Relaxed structures: Fm-3m LiF(100) on I4/mmm SnF4(001)

2 cells of LiF(100) on 1 of SnF4(001), with [010] along [100]; the film is strained by +2.5% and +2.5% in the plane and −1.3% along its normal. The learned potential PET-MAD placed the film on the substrate, for up to three pairs of terminations. DFT then relaxed up to 6 Å on each side of the interface, with the rest of the substrate held and the rest of the film rigid, and the same atoms of each slab alone.

The interface (38 F, 18 Li and 5 Sn atoms), relaxed in r2SCAN+rVV10:
61
Lattice="4.0647 0 0 0 4.0647 0 0 0 50.4" pbc="T T F"
F 4.053 0 6.65
F 4.063 2.03 8.512
F 2.028 4.061 8.513
Sn 4.061 4.061 8.527
F 4.061 0.003 10.418
F 2.03 2.034 10.55
F 2.032 0 12.442
F 0 2.032 12.442
Sn 2.032 2.032 12.442
F 0 0 14.345
F 2.032 2.032 14.342
Sn 0 0 16.245
F 2.032 0 16.245
F 0 2.032 16.245
F 0 0 18.145
F 2.032 2.032 18.148
F 2.032 0 20.048
F 0 2.032 20.048
Sn 2.032 2.032 20.048
F 2.015 2.041 21.934
F 0.043 4.06 21.989
F 0.032 2.031 23.903
Sn 0.025 4.063 23.88
F 2.056 4.061 23.903
F 0.016 4.063 25.747
F 4.05 2.025 27.936
F 2.019 4.058 27.936
Li 2.021 2.025 28.023
Li 4.052 4.054 27.952
F 2.019 2.023 29.921
Li 4.047 2.018 29.909
Li 2.016 4.059 29.906
F 4.051 4.059 29.91
Li 2.018 2.026 31.882
F 4.05 2.026 31.88
F 2.017 4.057 31.88
Li 4.052 4.05 31.876
F 2.017 2.025 33.844
Li 4.049 2.025 33.844
Li 2.017 4.057 33.844
F 4.049 4.057 33.844
Li 2.017 2.025 35.801
F 4.049 2.025 35.801
F 2.017 4.057 35.801
Li 4.049 4.057 35.801
F 2.017 2.025 37.758
Li 4.049 2.025 37.758
Li 2.017 4.057 37.758
F 4.049 4.057 37.758
Li 2.017 2.025 39.715
F 4.049 2.025 39.715
F 2.017 4.057 39.715
Li 4.049 4.057 39.715
F 2.018 2.024 41.675
Li 4.056 2.027 41.687
Li 2.024 4.059 41.687
F 4.05 4.056 41.675
Li 2.02 2.023 43.596
Li 4.052 4.055 43.596
F 4.052 2.025 43.675
F 2.02 4.057 43.675

The strained slab of Fm-3m LiF(100) alone (18 F and 18 Li atoms), relaxed in r2SCAN+rVV10:
36
Lattice="4.0647 0 0 0 4.0647 0 0 0 28.8" pbc="T T F"
F 4.045 2.022 6.542
F 2.012 4.054 6.542
Li 2.01 2.02 6.601
Li 4.043 4.052 6.601
F 2.012 2.022 8.527
Li 4.043 2.021 8.513
Li 2.014 4.054 8.514
F 4.044 4.055 8.526
Li 2.01 2.021 10.486
F 4.045 2.023 10.485
F 2.011 4.056 10.485
Li 4.046 4.053 10.487
F 2.012 2.024 12.446
Li 4.044 2.024 12.446
Li 2.012 4.056 12.446
F 4.044 4.056 12.446
Li 2.012 2.024 14.403
F 4.044 2.024 14.403
F 2.012 4.056 14.403
Li 4.044 4.056 14.403
F 2.012 2.024 16.36
Li 4.044 2.024 16.36
Li 2.012 4.056 16.36
F 4.044 4.056 16.36
Li 2.012 2.024 18.317
F 4.044 2.024 18.317
F 2.012 4.056 18.317
Li 4.044 4.056 18.317
F 2.012 2.023 20.277
Li 4.051 2.026 20.289
Li 2.018 4.059 20.289
F 4.045 4.056 20.277
Li 2.014 2.022 22.198
Li 4.047 4.055 22.198
F 4.046 2.025 22.276
F 2.014 4.057 22.276
